Relaxed structures: CoCr on amorphous HfSiO4

The learned potential PET-MAD made the oxide and the electrode by melting and quenching. DFT then relaxed the atoms toward forces of 0.1 eV/Å.

A periodic stack of oxide and electrode (Co53Cr52Hf19O76Si19), relaxed in r2SCAN:
219
Lattice="10.5 0 0 0 10.5 0 0 0 26.6485" pbc="T T T"
O 3.655 0.415 0.138
O 5.475 2.355 0.122
O 1.326 9.435 0.226
Hf 8.335 5.76 0.256
O 10.27 2.575 0.422
O 4.55 8.01 0.405
O 6.923 4.467 0.743
Si 5.683 3.546 1.169
O 4.241 4.405 1.238
O 9.393 10.132 1.328
Hf 0.829 6.354 1.619
O 7.585 7.113 1.708
O 2.931 6.403 1.784
Si 1.639 9.529 1.821
Hf 9.938 1.491 1.963
O 9.612 5.398 1.989
Si 4.62 8.55 2.004
Hf 7.714 9.092 2.01
O 5.841 9.619 2.128
O 3.174 9.235 2.165
O 1.613 4.303 2.288
Si 3.106 4.881 2.371
O 0.714 8.313 2.445
O 1.223 0.472 2.476
O 8.052 1.576 2.645
O 5.889 3.059 2.69
O 5.049 7.321 2.955
Si 7.264 2.704 3.508
O 10.463 2.429 3.641
O 8.124 4.099 3.664
O 0.967 6.244 3.747
Hf 7.683 6.229 3.666
O 8.496 8.323 3.736
O 3.704 4.924 3.88
Hf 10.372 4.486 4.009
Hf 1.534 1.308 4.481
O 3.453 1.564 4.453
Hf 10.401 7.877 4.453
O 3.563 8.713 4.677
O 9.274 6.107 4.787
Hf 4.468 6.892 4.861
O 0.609 9.869 4.872
O 6.804 2.165 4.958
O 1.61 3.664 5.032
O 6.329 6.223 5.013
Si 2.969 4.482 5.381
Hf 4.976 1.865 5.744
O 4.206 3.701 6.027
O 2.896 5.986 5.951
Si 3.737 9.159 6.208
O 1.287 1.013 6.413
O 0.076 8.075 6.404
O 4.497 0.044 6.515
Si 0.662 9.8 6.633
O 4.71 7.922 6.663
Cr 8.23 3.272 6.908
Co 0.72 3.557 6.929
O 2.288 9.168 6.945
Co 2.067 5.614 7.85
Co 3.412 3.314 7.891
Co 7.615 5.966 7.96
Co 1.793 1.731 8.127
Co 10.166 7.378 8.185
Co 5.803 2.606 8.257
Cr 9.901 4.942 8.284
Cr 7.613 0.746 8.401
Cr 4.131 0.798 8.399
Co 5.327 7.568 8.436
Cr 9.834 2.052 8.7
Co 10.074 10.021 8.723
Cr 2.092 8.25 8.798
Cr 7.838 8.302 8.795
Cr 7.473 3.934 9.295
Cr 1.445 3.784 9.351
Co 1.626 0.086 9.688
Cr 6.105 9.719 9.668
Co 6.139 6.029 9.806
Co 3.277 6.176 9.828
Cr 4.619 4.106 9.864
Co 0.919 6.254 10.024
Co 10.352 8.388 10.386
Cr 5.503 1.707 10.479
Cr 2.949 2.123 10.504
Cr 9.46 3.581 10.544
Cr 8.736 6.287 10.454
Co 4.489 7.918 10.624
Co 3.83 10.21 10.62
Cr 7.849 1.481 10.783
Co 8.411 9.378 10.966
Cr 10.198 0.71 11.112
Cr 2.122 8.648 11.208
Cr 2.42 4.564 11.58
Cr 6.696 7.728 11.597
Cr 7.043 4.134 11.787
Co 4.986 5.691 11.811
Cr 0.734 2.834 11.949
Cr 6.188 10.215 12.031
Co 2.083 0.369 12.241
Cr 4.571 3.38 12.223
Co 0.596 6.908 12.275
Cr 2.967 6.794 12.421
Co 4.292 1.105 12.608
Cr 9.527 4.989 12.585
Co 8.99 2.458 12.786
Cr 8.809 7.747 12.923
Cr 4.311 9.102 12.865
Cr 0.17 9.325 12.852
Cr 8.306 0.056 13.063
Cr 6.563 2.106 13.242
Cr 2.329 2.568 13.454
Cr 7.293 6.15 13.708
Co 4.945 6.968 13.713
Cr 0.194 1.032 13.824
Co 3.61 4.803 13.768
Co 1.21 5.181 13.791
Co 2.224 8.656 13.834
Co 6.677 8.596 14.084
Co 5.8 4.482 14.198
Co 8.061 3.912 14.364
Cr 3.159 0.353 14.59
Cr 5.943 0.357 14.646
Co 0.304 7.488 14.612
Co 4.408 2.543 14.685
Co 10.447 3.337 14.687
Cr 8.332 1.59 14.987
Cr 2.83 6.621 15.044
Cr 9.008 9.515 14.995
Co 9.542 5.541 15.131
Cr 4.316 8.836 15.435
Co 0.921 9.843 15.437
Co 2.35 3.956 15.536
Cr 8.024 7.32 15.661
Co 1.624 1.699 15.793
Cr 5.602 6.848 15.987
Cr 6.277 2.784 16.147
Co 4.542 4.575 16.194
Co 7.22 5.111 16.336
Cr 1.06 5.743 16.407
Cr 9.983 1.047 16.565
Co 8.766 3.385 16.631
Cr 2.058 8.254 16.555
Cr 6.588 9.273 16.582
Co 10.055 7.764 16.813
Co 3.565 2.366 16.902
Co 5.083 0.634 16.962
Co 0.597 3.38 17.099
Co 2.866 10.485 17.061
Co 3.498 6.67 17.358
Co 8.723 9.505 17.377
Cr 7.423 1.306 17.644
Cr 9.562 5.429 17.782
Co 4.394 8.793 17.829
Co 7.647 7.1 17.978
Cr 0.608 9.75 17.997
Cr 2.794 4.428 18.065
Co 1.632 1.638 18.307
Co 5.255 3.162 18.346
Cr 5.508 5.624 18.278
Co 1.329 6.797 18.475
Co 9.617 2.457 18.602
Co 7.447 3.978 18.588
O 10.416 9.385 19.816
O 8.357 7.421 19.928
O 5.282 6.388 20.048
O 2.286 1.341 20.325
Hf 0.409 0.732 20.52
O 0.401 6.894 20.509
Si 9.75 8.059 20.465
O 9.455 2.094 20.721
O 7.836 4.193 20.726
Hf 4.173 4.781 20.708
Hf 7.081 6.044 20.819
O 4.427 2.811 20.874
O 2.341 5.323 21.025
Si 3.538 1.554 21.337
Si 9.1 3.495 21.44
O 10.396 4.431 21.383
Si 0.88 5.689 21.536
O 4.446 0.232 21.579
O 9.443 8.591 21.965
O 6.768 8.856 22.09
O 5.526 5.345 22.277
O 0.614 0.095 22.388
O 7.958 6.564 22.586
Si 8.088 8.152 22.704
O 2.853 1.848 22.784
O 7.069 1.19 22.915
O 8.719 3.247 23.023
Hf 5.729 10.302 22.96
O 0.865 6.154 23.071
O 3.555 4.231 23.306
Si 5.096 4.667 23.691
Si 7.425 2.503 23.77
Si 2.659 2.99 23.88
O 6.112 3.43 23.927
Si 0.889 10.113 23.871
O 1.11 3.292 24.103
O 2.462 10.056 24.189
O 8.188 8.721 24.253
O 0.349 8.61 24.407
O 4.933 0.652 24.691
O 5.572 8.767 24.655
O 10.454 0.49 24.943
Hf 0.76 6.638 24.94
O 4.889 5.467 25.072
O 8.116 2.238 25.189
Hf 9.974 2.996 25.203
O 2.734 7.494 25.171
O 3.305 2.647 25.333
Si 6.991 8.304 25.327
O 9.642 4.978 25.488
Hf 3.684 9.377 25.536
O 7.181 6.764 25.656
Si 4.359 1.572 25.915
Hf 9.835 9.387 26.102
O 1.702 5.6 26.412
Hf 3.667 6.238 26.403
O 7.65 9.186 26.54
O 10.054 7.32 26.619

A periodic stack of oxide and electrode (Co53Cr52Hf19O76Si19), relaxed in r2SCAN:
219
Lattice="10.5 0 0 0 10.5 0 0 0 26.3389" pbc="T T T"
Si 3.707 4.32 0.01
Si 6.908 4.02 0.136
O 3.29 5.899 0.093
Si 2.808 10.11 0.17
O 7.371 8.244 0.402
O 0 6.556 0.67
O 6.5 0.451 0.765
Si 3.733 7.26 0.86
Si 10.284 10.426 0.852
O 3.73 0.542 1.145
O 5.308 7.005 1.13
O 1.422 10.12 1.085
O 3.292 3.578 1.391
O 7.486 3.449 1.517
O 0.037 3.812 1.589
O 9.478 9.309 1.638
O 10.271 1.304 1.704
Si 5.224 0.634 1.799
Hf 7.549 9.397 1.987
O 2.928 7.477 2.21
Hf 0.258 5.565 2.359
Hf 9.064 2.899 2.567
O 5.306 1.895 2.747
O 5.387 9.776 2.711
Hf 1.453 1.051 2.947
Si 3.21 3.874 2.963
O 8.064 0.725 3.068
O 2.107 5.047 3.143
O 7.22 8.176 3.491
O 9.31 4.775 3.561
O 2.797 2.426 3.663
O 4.542 4.231 3.793
O 0.684 7.074 3.929
O 0.067 2.05 4.073
Hf 2.836 6.934 4.116
O 1.475 10.194 4.168
O 4.894 7.065 4.278
O 7.87 2.823 4.487
Si 7.747 1.177 4.587
Hf 4.743 2.078 4.671
Hf 5.118 9.217 4.682
O 6.285 0.665 5.024
Si 7.534 7.588 4.956
O 7.247 5.991 5.175
O 9.038 8.056 5.247
O 3.272 8.576 5.155
O 3.874 0.413 5.376
Si 10.464 7.325 5.363
Si 10.257 1.673 5.638
Hf 8.703 4.477 5.61
Hf 5.141 5.422 5.568
O 8.903 0.747 5.653
O 3.089 5.654 5.656
O 6.554 8.486 5.912
O 10.155 5.853 5.979
O 5.252 3.388 6.061
Hf 2.2 9.892 6.241
O 10.065 3.119 6.326
O 0.92 8.248 6.26
O 0.904 0.911 6.444
Cr 2.759 5.438 7.529
Co 6.452 8.032 7.818
Cr 4.702 3.658 7.904
Co 9.822 5.803 7.919
Co 7.774 3.972 8.118
Co 5.079 6.089 8.19
Co 0.872 7.909 8.271
Co 0.495 0.541 8.416
Cr 10.281 3.187 8.387
Cr 8.918 9 8.4
Co 8.595 1.088 8.472
Co 6.313 1.974 8.622
Co 2.347 3.277 8.777
Cr 7.597 6.285 8.863
Co 2.35 9.555 8.94
Co 6.595 10.194 8.985
Cr 4.671 8.586 9.172
Co 4.292 0.453 9.366
Co 1.035 5.547 9.398
Cr 2.95 7.153 9.357
Cr 6.107 4.232 9.888
Cr 9.683 7.22 9.876
Co 8.11 2.628 10.037
Co 9.138 4.723 9.996
Co 3.498 4.912 10.042
Cr 2.104 1.254 10.232
Co 4.247 2.632 10.181
Co 5.663 6.524 10.339
Cr 7.271 8.258 10.328
Co 10.15 1.562 10.405
Co 0.267 9.782 10.446
Co 8.389 10.437 10.568
Cr 1.135 3.639 10.778
Cr 6.143 1.313 10.886
Cr 1.307 7.627 11.074
Co 5.455 9.568 11.268
Cr 2.818 9.596 11.381
Co 3.971 7.42 11.586
Co 10.348 5.669 11.681
Co 7.939 6.256 11.658
Co 7.4 3.996 11.849
Cr 4.891 5.125 12.044
Co 9.373 8.278 11.984
Co 4.037 1.025 12.101
Cr 3.01 3.173 12.146
Cr 9.618 3.163 12.133
Co 2.353 5.707 12.104
Cr 7.817 1.622 12.373
Cr 1.263 1.386 12.485
Co 9.608 0.274 12.648
Co 6.137 7.449 12.617
Cr 7.482 9.465 12.701
Co 5.47 2.93 12.792
Cr 0.818 9.304 12.926
Cr 0.943 4.235 13.378
Cr 4.667 9.113 13.442
Cr 2.498 7.911 13.485
Co 5.903 0.692 13.579
Co 9.048 5.005 13.615
Co 6.639 5.334 13.619
Cr 0.162 6.935 13.703
Cr 4.313 6.449 14.021
Co 3.35 4.318 14.112
Co 8.082 7.152 14.056
Cr 7.492 3.099 14.242
Cr 2.656 10.444 14.207
Cr 9.724 2.35 14.31
Cr 4.072 2.016 14.542
Cr 9.291 8.992 14.514
Co 1.736 2.375 14.694
Cr 8.088 0.532 14.778
Cr 0.358 0.34 14.968
Co 2.027 6.055 15.032
Co 6.605 9.064 14.961
Cr 5.496 4.167 15.197
Cr 10.424 4.322 15.54
Co 6.106 6.856 15.505
Cr 1.208 8.611 15.671
Co 4.898 10.459 15.694
Co 6.227 1.81 15.806
Cr 7.886 5.301 15.83
Cr 3.688 8.238 15.867
Cr 10.071 6.559 16.124
Cr 2.519 3.771 16.327
Cr 2.599 0.705 16.549
Cr 8.518 2.342 16.622
Cr 4.228 5.484 16.563
Cr 8.119 8.007 16.664
Co 7.114 0.003 16.933
Cr 0.573 2.321 16.96
Co 4.387 2.55 16.96
Cr 9.591 10.261 16.974
Co 6.491 3.663 17.243
Co 2.078 6.65 17.247
Cr 5.623 8.54 17.387
Cr 9.065 4.37 17.704
Co 1.023 4.638 17.794
Co 6.352 5.936 17.761
Cr 2.567 9.13 18.118
Cr 0.07 7.996 18.173
Co 2.532 2.435 18.428
Co 4.017 7.017 18.421
Co 0.744 0.468 18.496
Co 3.182 4.84 18.689
Cr 5.1 3.205 19.231
O 9.314 4.497 19.678
O 9.412 7.258 19.824
Hf 0.376 3.089 19.904
O 10.21 1.158 20.049
Si 8.675 5.806 20.321
O 7.074 5.866 20.331
O 2.237 2.158 20.369
O 7.724 0.746 20.926
O 3.993 4.091 20.934
O 6.245 2.948 20.97
Si 9.233 1.182 21.337
Si 9.927 7.497 21.401
Si 2.824 3.132 21.502
O 0.993 7.722 21.531
Hf 5.818 4.941 21.57
Si 6.529 1.525 21.704
O 9.297 2.792 21.75
O 9.381 5.987 21.816
O 5.2 0.639 21.873
O 1.479 4.037 21.851
O 9.001 8.574 22.125
O 9.799 0.376 22.583
O 4.641 6.209 22.635
O 6.575 7.96 22.653
O 2.008 10.088 22.756
O 3.144 2.334 22.874
O 7.115 4.679 23.002
O 7.192 1.87 23.193
Hf 2.046 8.031 23.162
Hf 3.807 0.428 23.27
Si 5.233 7.491 23.413
Si 7.957 8.442 23.367
O 4.052 8.638 23.369
Hf 8.569 3.547 23.534
Hf 1.344 4.046 23.9
O 1.534 6.206 24.011
Hf 0.535 0.351 24.062
O 0.306 2.361 24.11
O 7.616 9.803 24.157
O 9.952 4.788 24.42
O 8.573 7.361 24.39
O 0.657 8.586 24.462
O 5.097 0.715 24.747
O 5.639 7.193 24.944
Hf 6.947 0.89 25.029
O 2.457 0.333 25.126
Hf 10.304 6.742 25.087
O 2.814 3.754 25.162
O 7.612 2.995 25.364
O 9.813 0.198 25.695
O 5.299 3.986 26.2
O 7.31 5.592 26.301
Si 6.473 6.999 26.318
O 3.402 8.615 26.304

A periodic stack of oxide and electrode (Co53Cr52Hf19O76Si19), relaxed in r2SCAN:
219
Lattice="10.5 0 0 0 10.5 0 0 0 25.5383" pbc="T T T"
Hf 5.638 3.278 0.009
Si 1.607 7.437 0.142
O 3.547 0.149 0.228
O 8.866 8.599 0.24
O 5.729 9.195 0.358
O 9.055 1.042 0.501
O 5.352 6.671 0.485
Si 5.074 0.132 0.71
O 3.936 4.472 0.966
O 1.428 8.797 1.047
Hf 1.871 0.427 1.257
O 8.787 6.381 1.42
Si 5.413 7.979 1.408
O 0.068 4.047 1.489
O 1.87 6.423 1.545
O 6.463 4.119 1.718
Hf 1.994 4.119 1.791
O 2.422 2.196 1.851
Si 9.126 1.095 2.132
O 4.059 8.363 2.22
O 5.176 0.52 2.252
O 6.623 7.905 2.427
Hf 8.894 4.463 2.45
O 0.198 0.794 2.608
Hf 8.482 8.354 2.55
O 8.309 10.282 2.599
O 8.634 2.501 2.718
Hf 2.035 7.887 2.897
O 2.384 9.985 3.139
Si 5.89 4.506 3.224
O 4.995 5.899 3.269
O 0.08 8.338 3.309
O 2.329 4.384 3.688
O 10.085 5.377 3.762
Hf 4.462 10.027 3.814
O 5.137 3.27 3.899
O 7.305 4.91 3.985
O 2.963 7.121 4.45
Hf 1.232 0.671 4.484
Si 4.558 6.839 4.548
O 8.456 8.213 4.572
O 5.188 8.355 4.731
O 5.797 0.476 4.925
O 0.947 2.525 4.909
Si 10.007 8.502 4.883
O 3.211 0.668 5.102
Si 1.978 3.755 5.123
Si 10.367 5.724 5.286
O 0.009 9.932 5.409
Hf 4.987 2.178 5.614
O 0.241 7.27 5.62
O 5.115 5.971 5.803
O 1.126 4.909 5.947
O 3.239 3.308 6.023
O 9.058 5.36 6.127
Hf 7.059 5.237 6.158
O 6.469 3.367 6.296
Cr 5.865 9.564 6.431
Co 3.115 0.051 7.057
Cr 4.787 6.443 7.713
Co 9.005 6.464 7.816
Cr 3.11 2.477 7.901
Cr 0.763 5.108 8.044
Cr 6.956 7.92 8
Co 5.319 0.968 8.143
Cr 6.145 3.383 8.208
Co 7.63 10.372 8.238
Cr 4.366 8.853 8.382
Co 9.736 9.486 8.424
Cr 1.065 0.806 8.55
Co 8.674 3.805 8.701
Co 1.907 9.083 8.751
Co 9.248 1.509 8.976
Cr 7.025 5.729 9.005
Cr 2.828 6.738 9.072
Co 0.293 7.433 9.079
Co 0.555 3.187 9.259
Cr 3.515 0.336 9.486
Co 2.752 4.285 9.524
Cr 6.967 1.739 9.742
Co 4.923 4.882 9.811
Co 6.16 9.707 9.77
Cr 8.327 8.003 9.939
Co 4.709 2.542 10.042
Co 9.272 5.696 9.977
Cr 5.211 7.282 10.291
Cr 2.348 2.143 10.412
Cr 1.08 5.627 10.47
Co 7.109 4.017 10.641
Cr 0.048 9.43 10.647
Cr 8.453 10.39 10.723
Cr 0.085 1.543 11.046
Cr 9.379 3.542 10.966
Cr 2.25 8.062 11.068
Co 3.31 5.855 11.315
Co 4.345 9.508 11.349
Co 1.952 10.407 11.394
Co 10.341 7.273 11.518
Co 6.155 0.425 11.737
Co 3.534 3.68 11.832
Co 1.123 3.789 11.805
Co 3.991 1.222 11.886
Cr 7.856 6.322 11.895
Co 8.138 1.913 11.999
Cr 6.657 8.426 11.974
Cr 5.646 5.407 12.131
Cr 5.843 2.759 12.269
Co 8.969 8.735 12.54
Co 9.929 5.197 12.551
Cr 4.096 7.573 12.563
Cr 9.988 0.326 12.91
Cr 1.925 1.801 12.922
Co 7.728 4.016 13.025
Cr 1.585 6.307 13.123
Co 1.008 8.817 13.299
Co 7.676 10.414 13.427
Cr 9.941 2.858 13.573
Cr 3.034 10.126 13.605
Co 5.257 0.743 13.925
Cr 4.132 2.779 13.895
Cr 3.71 5.361 13.894
Co 9.773 7.188 13.872
Co 1.877 3.878 14.031
Cr 5.433 9.036 13.954
Cr 5.934 6.676 14.115
Co 7.131 2.13 14.362
Co 8.138 5.713 14.37
Co 0.814 0.846 14.639
Co 7.667 8.123 14.643
Cr 5.949 4.282 14.81
Co 10.428 5.128 14.864
Cr 3.44 7.82 14.87
Cr 9.644 9.463 15.182
Cr 9.109 1.242 15.453
Cr 1.021 7.476 15.496
Co 2.777 1.652 15.563
Cr 6.907 10.461 15.688
Cr 0.595 3.019 15.846
Cr 8.388 3.743 15.8
Cr 1.846 9.68 15.78
Co 3.649 3.764 15.942
Cr 2.066 5.49 15.885
Co 5.23 1.962 16.029
Cr 4.271 10.181 15.985
Co 4.603 6.104 16.052
Co 5.657 8.181 16.237
Cr 9.33 6.84 16.477
Cr 7.004 6.009 16.733
Co 0.624 0.784 16.997
Co 7.737 8.628 17.025
Cr 7.312 2.062 17.174
Cr 2.906 8.107 17.245
Co 10.1 4.673 17.292
Co 0.093 8.85 17.442
Co 8.788 0.056 17.546
Cr 5.503 4.104 17.522
Cr 1.788 3.482 17.778
Co 3.433 5.429 17.823
Co 6.011 10.358 17.843
Co 1.018 6.36 17.881
Co 9.737 2.379 17.969
Co 8.134 4.108 18.319
O 2.571 2.093 18.974
O 5.184 2.934 19.118
O 3.049 8.54 19.171
Si 3.214 6.867 19.402
O 4.539 0.391 19.515
Si 4.044 1.899 19.593
O 7.678 3.609 20.14
O 1.833 6.484 20.241
O 10.052 2.038 20.283
Hf 1.416 2.109 20.639
O 4.47 7.295 20.571
Hf 5.849 3.788 20.794
Hf 3.781 9.466 20.784
O 8.097 0.044 20.977
O 1.94 0.174 21.021
Hf 8.349 1.994 21.209
O 3.765 2.451 21.16
O 1.574 4.047 21.428
Si 1.233 5.639 21.451
O 5.71 9.616 21.523
O 4.25 4.933 21.641
O 6.47 5.758 21.625
O 10.209 6.015 21.663
O 6.291 2.096 21.812
Si 4.985 6.389 21.809
O 7.916 7.973 21.782
Si 7.299 9.433 21.808
O 2.44 8.431 22.021
Hf 8.395 6.123 22.326
O 8.43 3.986 22.527
O 1.535 1.975 22.836
O 2.137 5.973 22.804
Hf 3.216 3.699 22.936
O 3.75 10.482 22.885
Hf 1.678 10.188 23.01
O 4.486 7.23 23.097
Hf 5.464 0.792 23.161
O 8.602 1.61 23.301
Si 2.832 7.407 23.277
O 10.25 9.825 23.315
O 7.169 9.95 23.423
O 4.532 2.476 23.806
Si 8.633 3.139 23.885
O 8.34 6.409 24.246
Si 1.011 2.494 24.336
O 4.812 4.811 24.254
O 2.015 8.451 24.284
O 10.138 3.312 24.412
Hf 8.845 10.289 24.536
O 2.13 3.597 24.703
O 7.452 3.49 24.9
O 1.053 1.011 25.007
O 2.955 6.578 24.974
O 0.225 6.801 25.114
O 5.933 1.19 25.317
Si 4.229 5.696 25.48
Si 9.168 6.995 25.495

A periodic stack of oxide and electrode (Co53Cr52Hf19O76Si19), relaxed in r2SCAN:
219
Lattice="10.5 0 0 0 10.5 0 0 0 26.4302" pbc="T T T"
Si 8.797 9.181 0.115
O 8.508 0.281 0.375
O 1.978 3.446 0.506
O 1.313 0.6 0.598
Hf 7.575 4.357 0.588
O 5.594 7.633 0.934
O 4.229 1.899 1.037
Hf 0.167 4.597 1.039
O 2.599 8.087 1.117
O 7.083 2.42 1.51
O 8.744 8.332 1.463
Si 7.602 0.86 1.576
O 5.675 4.687 1.677
Hf 4.716 9.279 1.741
Hf 2.115 1.915 1.796
O 6.253 10.499 1.845
O 8.84 5.323 1.858
O 0.67 6.454 2.198
O 0.351 2.953 2.332
Si 1.946 7.428 2.457
O 3.181 10.453 2.518
Hf 5.212 2.863 2.609
O 8.577 0.753 2.912
Hf 9.178 7.046 2.914
O 3.255 3.274 3.015
Hf 5.355 6.166 3.129
O 1.278 8.75 3.249
O 3.147 6.745 3.337
O 7.177 6.842 3.403
O 5.068 8.434 3.498
Si 2.147 10.082 3.721
O 1.475 1.095 3.797
Hf 10.124 2.357 4.119
O 5.935 4.231 4.085
O 8.732 8.783 4.125
O 4.837 1.713 4.244
O 8.417 3.289 4.188
Si 8.546 10.375 4.319
O 9.62 6.162 4.665
O 7.038 10.318 4.938
Hf 2.985 2.707 4.994
Hf 6.78 8.182 5.011
O 0.933 3.445 5.141
Si 7.148 3.745 5.075
O 5.285 6.615 5.133
O 2.879 9.675 5.06
O 9.624 0.698 5.163
Hf 3.668 7.825 5.328
O 3.292 4.375 5.874
Hf 5.434 0.714 6.014
O 6.647 2.467 5.954
O 7.646 4.911 6.051
Si 8.807 6.063 6.054
O 2.125 6.844 6.187
O 5.232 9.079 6.152
O 7.947 7.395 6.403
O 3.624 1.522 6.505
Hf 1.333 4.967 6.535
O 9.972 5.644 7.091
Co 2.002 1.63 7.581
Co 3.8 4.8 7.74
Cr 7.096 2.304 7.832
Cr 2.756 7.292 7.945
Cr 4.715 8.795 8.012
Cr 10.089 2.45 8.209
Co 4.268 1.805 8.544
Cr 2.607 9.911 8.526
Co 6.316 0.2 8.747
Co 1.774 3.654 8.7
Co 5.897 4.174 8.666
Cr 0.105 10.254 8.76
Co 10.019 5.14 9.012
Cr 7.498 6.2 9.202
Co 8.167 8.84 9.241
Co 8.153 3.705 9.431
Cr 8.554 0.993 9.505
Co 2.164 5.725 9.511
Cr 4.662 6.319 9.547
Co 1.159 7.934 9.676
Cr 1.992 1.622 9.947
Cr 3.982 3.837 9.882
Cr 5.968 8.352 9.951
Cr 6.131 2.173 10.194
Co 9.593 7.087 10.155
Cr 4.451 10.456 10.276
Cr 10.425 3.251 10.504
Cr 3.37 8.212 10.667
Co 1.632 10.05 10.815
Cr 6.375 4.788 10.899
Cr 9.689 9.234 11.025
Cr 7.262 10.274 11.125
Co 2.099 3.841 11.219
Co 0.618 5.656 11.248
Co 10.114 0.951 11.409
Co 3.861 2.024 11.433
Co 8.306 2.579 11.493
Cr 8.743 4.991 11.538
Cr 7.426 7.554 11.712
Co 2.819 6.082 11.801
Co 5.064 6.756 11.982
Cr 4.475 4.402 12.192
Cr 1.104 8.049 12.186
Cr 5.306 9.058 12.337
Co 1.593 1.877 12.369
Co 5.458 0.743 12.632
Co 6.132 2.936 12.562
Cr 9.476 6.903 12.704
Cr 3.175 10.269 12.676
Co 7.696 1.079 13.074
Cr 10.464 4.1 13.102
Co 6.792 5.565 13.272
Cr 9.139 9.553 13.305
Cr 0.888 10.131 13.253
Co 3.304 7.877 13.397
Co 9.839 1.785 13.484
Cr 2.549 4.244 13.569
Co 1.122 6.205 13.632
Cr 3.845 2.179 13.835
Cr 7.99 3.433 13.894
Co 5.76 7.601 14.118
Co 4.223 5.904 14.233
Cr 6.789 9.809 14.326
Co 7.952 7.617 14.481
Co 1.23 2.529 14.587
Cr 9.148 5.433 14.694
Co 6.041 1.674 14.804
Cr 5.398 3.959 14.79
Cr 4.535 9.854 14.834
Co 2.432 0.714 14.957
Cr 10.462 7.955 14.962
Cr 2.094 8.897 15.287
Cr 0.134 0.278 15.437
Co 8.299 1.177 15.365
Co 0.795 4.764 15.558
Cr 2.296 6.483 15.556
Cr 9.799 2.944 15.884
Cr 3.112 3.848 15.934
Co 7 5.732 15.87
Co 4.223 7.638 15.928
Co 8.633 9.503 15.96
Cr 7.563 3.42 16.1
Co 4.085 1.351 16.373
Cr 6.437 8.299 16.583
Cr 6.397 0.269 16.735
Cr 8.81 7.263 16.73
Cr 1.534 2.08 16.819
Cr 5.02 5.32 17.095
Co 5.502 2.893 17.163
Co 9.208 5.043 17.224
Co 0.482 6.593 17.276
Co 0.154 8.984 17.283
Co 4.286 9.586 17.355
Co 2.388 8.025 17.544
Cr 2.135 0.003 17.619
Cr 9.896 0.951 17.578
Co 0.956 4.156 17.741
Co 2.76 5.725 17.766
Co 7.682 1.869 17.86
Co 8.211 9.337 18.128
Co 7.116 4.322 18.163
Co 4.649 7.474 18.235
Cr 3.295 2.973 18.309
Cr 7.132 6.769 18.348
Co 4.947 0.964 18.622
O 0.379 4.367 19.577
Si 9.456 5.511 19.661
O 8.279 4.315 19.919
O 8.246 6.864 19.97
O 7.862 9.771 19.986
O 2.923 3.456 20.142
O 5.582 0.703 20.549
Si 1.634 4.379 20.592
O 7.987 1.861 20.662
Si 7.176 0.484 20.802
O 5.965 3.641 20.809
O 2.252 5.844 20.894
Hf 4.487 2.414 21.036
Si 7.546 3.396 21.005
O 9.961 5.751 21.266
Hf 7.813 8.216 21.323
O 2.265 8.391 21.643
O 1.108 3.639 21.936
Si 2.312 6.859 22.147
O 6.15 7.61 22.149
O 2.562 1.477 22.265
O 7.424 10.278 22.294
O 7.977 3.685 22.525
O 9.295 7.928 22.533
O 3.681 3.651 22.685
Si 9.954 6.45 22.711
Hf 2.73 9.993 22.665
O 5.65 1.945 22.915
Si 2.186 2.958 22.904
O 3.739 6.632 22.921
O 1.031 6.552 23.139
O 4.564 9.781 23.205
O 6.077 5.327 23.347
Si 5.302 6.816 23.255
Hf 6.106 0.248 23.743
Si 7.62 4.7 23.728
O 8.902 5.69 23.761
Hf 4.975 3.471 24.259
O 1.889 9.691 24.296
O 1.647 3.282 24.371
O 5.44 7.477 24.721
O 3.857 1.909 24.902
O 6.993 3.757 24.944
O 3.752 4.631 25.287
O 6.041 0.916 25.623
Si 2.191 4.288 25.551
O 7.48 8.712 25.633
O 1.162 5.471 25.916
O 10.252 8.963 25.909
Si 6.462 7.449 25.991
Si 4.484 1.047 26.099
O 7.27 6.08 26.051
Hf 1.655 9.413 26.207
O 3.889 10.059 26.333
O 9.325 3.743 26.377
